Relaxed structures from a DFT study of these cases:
- an O vacancy with added Cl near the interface of amorphous SiO2 on amorphous InGaZnO4
- an O vacancy near the interface of amorphous SiO2 on amorphous InGaZnO4

They can include metastable forms and reference structures, such as a clean host or a free molecule. Learned potentials proposed many of the starting structures, and made any amorphous part.

A periodic cell (ClGa20In20O149Si35Zn20, charge +1), relaxed in r2SCAN:
245
Lattice="11 0 0 0 11 0 0 0 26.3236" pbc="T T T"
Si 9.336 10.094 0.122
O 4.748 10.279 0.117
O 7.643 9.976 0.191
O 6.742 1.897 0.405
O 9.783 0.558 0.492
O 1.573 7.472 0.513
Zn 8.85 2.153 0.627
O 4.667 3.751 0.584
Zn 0.477 5.788 0.583
Ga 6.294 0.165 0.728
O 2.18 2.506 0.744
O 2.08 10.415 0.814
In 5.431 5.796 0.921
O 9.571 6.019 1.006
O 6.666 7.468 1.166
O 10.025 9.038 1.175
In 8.658 7.573 1.903
Ga 0.939 8.745 1.875
Zn 3.023 3.891 1.975
In 1.891 1.012 2.194
O 9.067 3.253 2.194
O 1.092 4.75 2.201
O 6.065 10.822 2.496
O 4.318 5.431 2.673
Zn 4.622 9.412 2.654
O 2.722 8.477 2.819
Ga 10.711 3.641 2.864
O 10.986 7.5 3.082
O 0.737 10.268 3.149
O 6.022 2.876 3.167
O 3.511 10.959 3.315
O 0.488 2.057 3.358
Zn 7.875 2.517 3.48
O 3.164 2.568 3.454
Zn 3.687 7.021 3.728
O 8.187 8.576 3.668
Ga 5.576 4.545 3.774
Zn 7.421 10.317 3.838
O 7.03 5.674 3.903
Zn 0.834 5.938 3.888
In 5.03 1.246 3.995
Ga 2.262 9.854 4.136
O 8.577 0.852 4.225
O 5.147 8.267 4.226
O 10.383 4.568 4.498
In 10.659 0.629 4.65
Zn 6.854 7.46 4.839
In 9.994 8.207 4.779
O 2.443 6.167 4.944
Ga 2.539 2.238 5.163
O 6.187 10.941 5.262
O 1.752 0.584 5.418
O 4.784 4.602 5.436
In 8.419 4.986 5.354
O 7.326 3.192 5.572
O 2.662 9.043 5.697
O 10.521 9.881 5.78
O 4.235 1.911 5.921
O 8.627 6.996 5.856
Zn 5.047 9.384 5.92
O 0.239 7.033 6.102
In 7.942 1.243 6.323
O 10.132 1.885 6.306
O 1.867 3.591 6.296
Zn 10.865 3.686 6.299
Ga 3.175 4.993 6.269
Ga 1.953 7.545 6.502
Ga 5.66 3.532 6.713
O 6.216 7.998 6.878
O 9.457 4.808 7.283
In 2.006 10.507 7.26
O 3.202 6.461 7.411
O 6.149 1.846 7.545
Ga 10.027 6.661 7.481
O 4.242 10.165 7.545
Ga 4.511 0.985 7.636
O 6.555 4.963 7.644
Zn 9.992 9.882 7.642
O 8.102 10.547 7.559
O 4.015 3.958 7.895
Ga 7.509 8.807 7.914
Zn 5.324 6.625 8.014
O 1.605 8.617 8.159
O 2.759 1.299 8.278
Zn 10.398 1.702 8.325
O 9.233 8.146 8.287
O 8.522 2.266 8.424
O 0.317 0.004 8.465
Ga 2.419 3.099 8.46
Ga 7.963 4.078 8.544
O 0.413 6.162 8.744
O 0.584 3.272 8.824
Ga 6.873 1.429 9.28
In 2.285 7.024 9.42
O 4.404 7.615 9.485
O 5.084 0.703 9.622
O 6.879 9.03 9.644
Ga 10.781 4.731 9.672
In 4.808 9.605 9.723
Zn 4.896 4.22 9.848
O 6.638 3.265 9.854
O 8.932 4.914 9.912
Zn 0.918 9.677 9.977
O 3.183 3.123 10.261
O 3.364 5.649 10.641
O 6.195 5.893 10.616
O 2.842 10.113 10.633
O 7.696 0.679 10.753
In 3.137 1.135 10.77
In 8.423 9.653 10.895
O 10.379 10.399 10.939
O 1.36 8.054 11.118
Ga 7.923 5.866 11.213
Ga 4.747 6.761 11.325
O 0.403 5.03 11.401
O 9.829 2.511 11.539
Zn 2.232 4.283 11.512
In 7.787 2.634 11.595
O 8.957 7.318 11.681
Ga 10.741 0.946 11.92
O 4.772 8.552 12.022
O 1.437 1.667 12.052
O 5.891 2.501 12.39
In 0.166 6.978 12.442
Zn 10.101 4.098 12.606
O 7.845 4.551 12.56
In 2.716 9.015 12.69
O 3.824 0.842 12.773
O 7.599 9.535 12.814
O 4.599 5.753 13.093
Si 5.19 1.445 13.426
O 2.493 4.219 13.436
O 2.211 6.911 13.414
O 9.966 0.172 13.477
Ga 5.775 9.223 13.525
Zn 8.507 7.945 13.559
O 6.045 0.145 13.839
Zn 8.002 0.238 13.757
In 5.978 4.204 13.775
O 10.13 5.654 13.779
O 10.377 8.484 13.761
O 1.384 10.188 13.764
Si 3.145 5.666 13.902
In 2.498 2.097 13.953
O 8.047 2.161 14.241
Si 10.857 9.973 14.202
Cl 10.992 2.882 14.426
O 6.638 7.752 14.351
O 4.7 2.529 14.529
O 4.087 9.234 14.498
Si 9.092 2.648 15.338
Si 9.68 5.576 15.331
O 6.378 5.269 15.416
O 3.423 5.643 15.499
Si 6.936 6.738 15.6
O 8.598 6.769 15.556
O 8.919 4.185 15.749
O 10.399 10.188 15.763
O 2.152 1.963 15.913
Si 4.006 9.629 16.088
O 10.998 5.713 16.216
O 5.357 10.466 16.368
O 9.489 1.627 16.498
O 2.715 10.484 16.514
O 7.876 10.67 16.559
Si 9.454 0.01 16.779
O 4.406 3.702 17.011
Si 3.571 5.071 17.015
O 6.5 7.373 17.006
Si 2.459 0.979 17.123
O 4.065 8.356 17.069
Si 6.477 0.126 17.291
O 6.27 1.74 17.321
O 2.071 4.865 17.613
Si 0.581 5.481 17.695
Si 4.945 2.499 17.926
Si 5.143 7.469 17.883
O 3.764 1.397 18.016
O 4.399 6.047 18.017
O 1.211 0.978 18.147
O 0.603 6.965 18.342
O 9.923 10.722 18.284
O 10.594 4.505 18.533
O 6.428 10.58 18.811
Si 10.949 0.698 19.092
O 5.662 8.097 19.293
O 10.08 2.033 19.38
O 5.364 3.082 19.384
O 2.618 8.082 19.673
Si 10.358 3.551 19.821
Si 1.168 7.365 19.787
Si 5.832 9.594 19.939
O 3.148 4.023 20.411
O 4.321 9.957 20.411
O 0.432 0.021 20.463
O 0.174 8.394 20.54
O 1.337 6.011 20.638
O 0.69 3.488 20.72
Si 4.728 3.839 20.652
O 9.133 4.114 20.742
O 5.31 5.339 20.878
Si 3.343 8.79 20.946
Si 1.809 4.552 21.118
O 6.716 9.704 21.279
Si 0.643 9.714 21.373
O 4.091 7.62 21.795
O 2.189 9.506 21.819
O 4.975 2.984 22
Si 5.065 6.367 22.103
Si 8.838 3.947 22.324
O 6.527 6.933 22.446
O 7.545 3.023 22.565
O 1.985 4.661 22.711
O 10.808 9.875 22.72
O 6.063 0.808 22.848
Si 6.732 10.335 22.793
O 8.939 8.03 22.875
Si 6.106 2.405 22.993
O 10.177 3.388 23.033
O 8.575 5.39 23.087
O 8.307 10.586 23.122
Si 7.894 6.873 23.259
O 4.434 5.518 23.362
Si 9.437 9.485 23.429
Si 2.973 5.029 23.916
O 6.055 9.358 23.867
O 5.757 2.848 24.518
Si 10.598 3.413 24.602
O 2.402 6.326 24.72
O 0.767 2.325 24.839
O 3.004 3.676 24.821
O 7.615 6.935 24.866
O 9.722 9.454 25.009
O 2.852 9.071 25.084
O 3.017 0.905 25.155
O 10.938 4.906 25.187
Si 2.273 2.352 25.449
O 9.163 3.151 25.354
In 8.734 5.251 25.642
Si 2.777 7.557 25.707
In 6.206 8.446 25.658
Si 3.157 10.453 25.916
Si 5.956 3.205 26.082
O 4.33 7.273 26.195
O 6.888 4.546 26.282

A periodic cell (ClGa20In20O149Si35Zn20, charge +1), relaxed in HSE06:
245
Lattice="11 0 0 0 11 0 0 0 26.3236" pbc="T T T"
Si 9.322 10.089 0.097
O 4.748 10.304 0.055
O 7.63 9.972 0.183
O 9.766 0.554 0.437
O 6.726 1.901 0.4
O 1.573 7.486 0.512
Zn 8.846 2.154 0.585
O 4.663 3.761 0.567
Zn 0.453 5.809 0.578
Ga 6.277 0.164 0.705
O 2.18 2.494 0.73
O 2.109 10.429 0.809
In 5.411 5.799 0.903
O 9.547 6.043 0.997
O 6.664 7.453 1.119
O 10.013 9.048 1.159
In 8.634 7.604 1.862
Ga 0.941 8.746 1.88
Zn 3.013 3.881 1.965
In 1.894 1.009 2.185
O 9.073 3.232 2.172
O 1.071 4.744 2.189
O 6.04 10.816 2.47
O 4.322 5.431 2.663
Zn 4.602 9.419 2.681
O 2.718 8.484 2.828
Ga 10.706 3.626 2.853
O 10.996 7.506 3.078
O 0.739 10.274 3.124
O 6.005 2.864 3.187
O 0.475 2.039 3.338
O 3.494 10.963 3.336
Zn 7.863 2.512 3.445
O 3.141 2.558 3.444
O 8.179 8.577 3.634
Zn 3.674 7.017 3.731
Ga 5.557 4.536 3.775
Zn 7.413 10.327 3.81
O 7.012 5.65 3.907
Zn 0.825 5.928 3.875
In 5.014 1.24 3.995
Ga 2.238 9.859 4.141
O 8.563 0.861 4.216
O 5.138 8.259 4.233
O 10.367 4.552 4.485
In 10.64 0.631 4.635
Zn 6.853 7.45 4.808
In 9.976 8.189 4.753
O 2.429 6.162 4.948
Ga 2.52 2.222 5.152
O 6.18 10.947 5.239
In 8.42 4.982 5.332
O 1.72 0.577 5.415
O 4.76 4.585 5.435
O 7.318 3.206 5.588
O 2.623 9.044 5.699
O 10.491 9.872 5.72
O 8.616 6.985 5.811
O 4.207 1.889 5.902
Zn 5.066 9.392 5.92
O 0.225 7.044 6.101
In 7.924 1.254 6.308
O 10.107 1.877 6.294
O 1.85 3.583 6.269
Zn 10.848 3.677 6.293
Ga 3.154 4.979 6.269
Ga 1.94 7.54 6.504
Ga 5.656 3.544 6.712
O 6.219 8.012 6.887
O 9.435 4.823 7.27
In 1.991 10.5 7.256
O 3.183 6.45 7.41
O 6.118 1.852 7.529
Ga 10.024 6.66 7.473
O 4.23 10.171 7.533
O 8.104 10.55 7.511
Ga 4.481 0.992 7.616
Zn 9.984 9.872 7.583
O 6.519 4.963 7.665
O 3.978 3.937 7.885
Ga 7.507 8.829 7.912
Zn 5.312 6.652 8.007
O 1.611 8.613 8.165
O 2.734 1.286 8.255
Zn 10.369 1.688 8.311
O 9.22 8.143 8.251
O 8.489 2.28 8.41
O 0.294 10.983 8.444
Ga 2.392 3.075 8.459
Ga 7.949 4.09 8.531
O 0.406 6.162 8.743
O 0.56 3.272 8.799
Ga 6.826 1.463 9.267
In 2.283 7.024 9.421
O 4.392 7.632 9.49
O 5.054 0.709 9.608
O 6.873 9.088 9.633
Ga 10.775 4.73 9.664
In 4.783 9.619 9.691
Zn 4.859 4.22 9.821
O 6.609 3.282 9.852
O 8.929 4.889 9.912
Zn 0.904 9.671 9.985
O 3.143 3.101 10.254
O 3.39 5.64 10.617
O 6.222 5.937 10.616
O 2.841 10.115 10.642
O 7.675 0.724 10.72
In 3.13 1.127 10.798
In 8.39 9.736 10.888
O 10.359 10.414 10.937
O 1.361 8.036 11.125
Ga 7.937 5.86 11.217
Ga 4.761 6.763 11.321
O 0.406 5.02 11.39
Zn 2.242 4.299 11.51
O 9.825 2.483 11.58
In 7.797 2.66 11.561
O 8.988 7.282 11.698
Ga 10.748 0.929 11.96
O 4.757 8.534 12.045
O 1.444 1.634 12.093
O 5.938 2.501 12.414
In 0.153 6.965 12.44
Zn 10.135 4.071 12.623
O 7.846 4.543 12.553
In 2.715 8.975 12.701
O 3.846 0.881 12.776
O 7.595 9.545 12.796
O 4.607 5.733 13.086
Si 5.217 1.455 13.435
O 2.506 4.21 13.432
O 2.222 6.888 13.405
O 9.977 0.134 13.499
Zn 8.511 7.954 13.535
Ga 5.777 9.219 13.528
O 6.049 0.142 13.84
Zn 8.01 0.234 13.802
In 6 4.207 13.774
O 10.16 5.622 13.79
O 10.382 8.457 13.777
O 1.389 10.133 13.775
Si 3.16 5.653 13.9
In 2.531 2.111 13.968
Si 10.866 9.938 14.223
O 8.071 2.143 14.289
O 6.67 7.773 14.369
O 4.726 2.542 14.529
Cl 0.009 2.857 14.455
O 4.102 9.236 14.507
Si 9.703 5.56 15.338
Si 9.117 2.635 15.372
O 6.402 5.281 15.397
O 3.436 5.629 15.494
Si 6.971 6.739 15.601
O 8.625 6.752 15.553
O 8.948 4.173 15.773
O 10.402 10.162 15.78
O 2.17 1.92 15.911
Si 4.034 9.624 16.095
O 0.018 5.711 16.222
O 5.374 10.475 16.373
O 9.524 1.611 16.523
O 2.739 10.459 16.538
O 7.89 10.68 16.575
Si 9.471 10.996 16.797
O 4.405 3.697 17.019
Si 3.586 5.075 17.014
O 6.544 7.355 17.016
Si 2.475 0.955 17.132
O 4.114 8.347 17.062
Si 6.488 0.133 17.302
O 6.275 1.743 17.34
O 2.09 4.891 17.619
Si 0.593 5.486 17.7
Si 4.946 2.497 17.934
Si 5.183 7.459 17.88
O 3.771 1.392 18.021
O 4.43 6.044 18.004
O 1.23 0.949 18.157
O 0.592 6.966 18.349
O 9.94 10.705 18.299
O 10.616 4.497 18.53
O 6.438 10.578 18.814
Si 10.966 0.684 19.1
O 5.688 8.093 19.288
O 10.107 2.024 19.372
O 5.353 3.08 19.39
O 2.61 8.085 19.666
Si 10.368 3.543 19.813
Si 1.166 7.366 19.788
Si 5.842 9.588 19.934
O 3.143 4.012 20.439
O 4.329 9.943 20.397
O 0.436 0.017 20.477
O 0.18 8.391 20.549
O 1.346 6.01 20.629
O 0.686 3.494 20.728
Si 4.723 3.829 20.662
O 9.129 4.092 20.716
O 5.304 5.327 20.881
Si 3.346 8.786 20.934
Si 1.803 4.556 21.126
O 6.721 9.713 21.271
Si 0.654 9.708 21.379
O 4.087 7.613 21.777
O 2.201 9.506 21.812
O 4.982 2.97 22.001
Si 5.054 6.363 22.095
Si 8.834 3.947 22.298
O 6.512 6.931 22.44
O 7.548 3.02 22.551
O 1.963 4.683 22.716
O 10.826 9.854 22.731
O 8.93 8.029 22.845
Si 6.752 10.338 22.782
O 6.081 0.807 22.858
Si 6.117 2.402 22.99
O 10.169 3.401 23.018
O 8.568 5.394 23.031
O 8.328 10.587 23.091
Si 7.892 6.868 23.227
O 4.414 5.523 23.352
Si 9.439 9.473 23.41
Si 2.959 5.038 23.915
O 6.088 9.357 23.854
O 5.77 2.855 24.511
Si 10.581 3.443 24.585
O 2.398 6.33 24.73
O 0.745 2.358 24.841
O 2.99 3.681 24.811
O 7.62 6.922 24.833
O 9.693 9.426 24.993
O 2.983 0.91 25.122
O 2.84 9.078 25.074
O 10.907 4.934 25.174
O 9.148 3.184 25.334
Si 2.255 2.358 25.435
In 8.718 5.266 25.644
In 6.21 8.439 25.631
Si 2.772 7.57 25.703
Si 3.153 10.467 25.89
Si 5.954 3.212 26.075
O 4.324 7.285 26.185
O 6.877 4.554 26.282

A periodic cell (ClGa20In20O149Si35Zn20, charge +1), relaxed in HSE06:
245
Lattice="11 0 0 0 11 0 0 0 26.3236" pbc="T T T"
Si 9.318 10.095 0.072
O 4.722 10.311 0.105
O 7.624 9.968 0.155
O 9.743 0.561 0.435
O 6.706 1.9 0.402
O 1.576 7.479 0.528
Zn 8.834 2.164 0.597
O 4.643 3.763 0.573
Zn 0.447 5.808 0.583
Ga 6.278 0.158 0.713
O 2.162 2.484 0.741
O 2.08 10.413 0.827
In 5.412 5.801 0.919
O 9.543 6.046 1.013
O 6.669 7.458 1.127
O 10.013 9.052 1.133
In 8.645 7.62 1.87
Ga 0.963 8.766 1.877
Zn 3.027 3.872 1.969
In 1.908 1.006 2.21
O 9.091 3.229 2.189
O 1.082 4.741 2.19
O 6.08 10.807 2.487
O 4.358 5.423 2.687
Zn 4.633 9.414 2.693
O 2.746 8.485 2.837
Ga 10.723 3.624 2.872
O 0.01 7.522 3.075
O 0.765 10.276 3.146
O 6.039 2.859 3.21
O 3.522 10.961 3.343
O 0.492 2.038 3.362
Zn 7.897 2.5 3.47
O 3.173 2.557 3.455
Zn 3.704 7.015 3.739
O 8.198 8.566 3.661
Ga 5.591 4.531 3.803
O 7.052 5.64 3.948
Zn 0.85 5.939 3.859
Zn 7.438 10.32 3.853
In 5.056 1.223 4.005
O 5.17 8.25 4.248
Ga 2.268 9.85 4.154
O 8.588 0.853 4.252
O 10.395 4.559 4.504
In 10.67 0.636 4.673
Zn 6.87 7.429 4.847
In 9.998 8.191 4.762
O 2.451 6.159 4.933
Ga 2.59 2.223 5.171
O 6.193 10.926 5.276
O 1.773 0.589 5.431
In 8.45 4.978 5.381
O 4.803 4.597 5.465
O 7.342 3.201 5.62
O 2.687 9.038 5.715
O 10.596 9.854 5.727
O 4.286 1.894 5.92
O 8.647 6.99 5.862
Zn 5.072 9.343 5.951
O 0.227 7.048 6.107
In 7.939 1.273 6.349
O 10.12 1.909 6.308
O 1.912 3.568 6.3
Zn 10.905 3.695 6.306
Ga 3.191 5.005 6.275
Ga 1.931 7.549 6.504
Ga 5.699 3.556 6.751
O 6.267 7.981 6.926
O 9.478 4.809 7.308
In 2.077 10.519 7.26
O 3.023 6.398 7.444
O 8.241 10.546 7.43
Ga 10.035 6.67 7.496
Ga 4.587 1.004 7.632
O 6.196 1.882 7.642
Zn 10.103 9.861 7.6
O 4.302 10.189 7.569
O 6.631 4.945 7.696
Ga 7.571 8.889 7.828
O 4.045 3.917 7.895
O 1.628 8.651 8.179
O 2.84 1.281 8.279
Zn 10.415 1.693 8.296
O 9.249 8.169 8.299
O 0.385 0.032 8.429
Ga 2.427 3.064 8.419
Zn 5.738 6.666 8.364
O 8.543 2.234 8.533
Ga 8.021 4.052 8.589
O 0.6 3.283 8.767
O 0.38 6.205 8.784
In 2.321 6.986 9.387
Ga 6.91 1.496 9.493
O 4.384 7.673 9.475
O 6.896 9.174 9.536
O 5.155 0.711 9.71
Ga 10.825 4.72 9.669
In 4.814 9.634 9.704
Zn 4.87 4.117 9.783
O 6.676 3.347 9.93
Zn 0.984 9.649 9.936
O 8.983 4.878 9.974
O 3.141 3.076 10.239
O 6.353 6.233 10.404
O 3.56 5.594 10.527
O 2.883 10.124 10.694
In 3.201 1.135 10.806
In 8.467 9.462 10.811
O 10.335 10.315 10.774
O 7.835 0.789 10.995
O 1.415 8.015 11.106
Ga 7.971 5.917 11.191
O 0.601 5.053 11.314
Ga 4.818 6.786 11.284
Zn 2.475 4.335 11.536
O 9.914 2.608 11.594
O 9.042 7.344 11.64
Ga 10.578 0.892 11.707
In 7.86 2.88 11.765
O 1.332 1.415 11.972
O 4.772 8.534 12.043
O 5.846 2.542 12.301
In 0.163 6.932 12.385
O 7.565 4.785 12.584
Zn 10.88 3.874 12.694
In 2.725 8.917 12.664
O 7.54 9.422 12.665
O 3.812 1.006 12.841
O 4.518 5.813 13.056
Zn 7.924 0.3 13.159
O 9.947 0.112 13.32
O 2.355 4.329 13.418
Si 5.232 1.562 13.455
O 2.153 6.994 13.467
Ga 5.752 9.277 13.522
Zn 8.477 7.954 13.561
O 6.045 0.167 13.694
O 10.219 5.486 13.668
O 10.383 8.446 13.704
In 5.869 4.3 13.822
O 1.342 10.162 13.829
In 2.076 1.178 13.921
O 8.191 2.147 13.945
Si 3.067 5.705 13.899
Si 10.749 9.945 14.144
O 6.621 7.927 14.5
O 4.019 9.33 14.469
O 5.095 2.577 14.672
Cl 0.146 2.789 14.724
Si 9.057 2.589 15.189
Si 9.667 5.492 15.189
O 8.607 6.721 15.341
O 6.297 5.389 15.44
O 3.409 5.662 15.481
O 8.853 4.127 15.573
Si 6.955 6.799 15.627
O 10.246 10.188 15.668
O 2.438 1.72 15.782
Si 4.016 9.607 16.087
O 10.91 5.648 16.177
O 5.274 10.581 16.323
O 9.266 1.577 16.394
O 2.691 10.316 16.678
O 7.772 10.57 16.682
Si 9.323 10.977 16.738
O 4.316 3.684 17.035
Si 3.555 5.09 16.994
O 4.26 8.294 16.961
Si 2.512 0.88 17.134
O 6.683 7.315 17.127
Si 6.389 0.14 17.323
O 6.245 1.754 17.385
O 2.041 4.933 17.576
Si 0.521 5.466 17.652
Si 4.901 2.503 17.944
Si 5.251 7.419 17.886
O 1.173 1.046 18.018
O 4.434 6.035 17.985
O 3.747 1.368 18.069
O 9.935 10.722 18.194
O 0.489 6.945 18.306
O 10.584 4.456 18.502
O 6.26 10.58 18.828
Si 10.957 0.69 19.001
O 10.08 2.001 19.343
O 5.636 8.073 19.32
O 5.299 3.098 19.398
O 2.514 8.03 19.652
Si 10.343 3.517 19.797
Si 1.052 7.339 19.753
Si 5.731 9.576 19.959
O 0.491 10.98 20.334
O 3.108 4.09 20.444
O 4.211 9.893 20.418
O 0.064 8.384 20.488
O 1.203 5.994 20.62
O 0.663 3.464 20.715
Si 4.682 3.853 20.667
O 9.104 4.059 20.702
O 5.312 5.329 20.896
Si 3.24 8.72 20.933
Si 1.74 4.568 21.126
Si 0.57 9.699 21.301
O 6.615 9.728 21.292
O 4.002 7.562 21.775
O 2.082 9.419 21.813
O 4.924 2.985 22.006
Si 5.016 6.354 22.108
Si 8.793 3.94 22.284
O 7.503 3.016 22.541
O 6.452 6.962 22.478
O 10.691 9.946 22.605
O 1.911 4.702 22.716
O 8.883 8.046 22.838
Si 6.648 10.346 22.805
O 5.995 0.821 22.875
Si 6.064 2.417 22.992
O 10.126 3.404 23.021
O 8.525 5.402 22.983
O 8.22 10.589 23.129
Si 7.859 6.869 23.219
O 4.379 5.5 23.355
Si 9.374 9.505 23.381
Si 2.921 5.027 23.916
O 5.979 9.371 23.88
O 5.744 2.877 24.516
Si 10.547 3.446 24.586
O 2.382 6.319 24.746
O 2.95 3.666 24.806
O 7.615 6.917 24.832
O 0.708 2.356 24.853
O 9.708 9.468 24.953
O 2.947 0.896 25.138
O 2.835 9.07 25.091
O 10.88 4.937 25.174
O 9.116 3.192 25.341
Si 2.22 2.346 25.444
In 6.2 8.43 25.634
In 8.702 5.273 25.665
Si 2.768 7.559 25.714
Si 3.136 10.458 25.912
Si 5.934 3.213 26.082
O 4.322 7.273 26.191
O 6.863 4.552 26.301
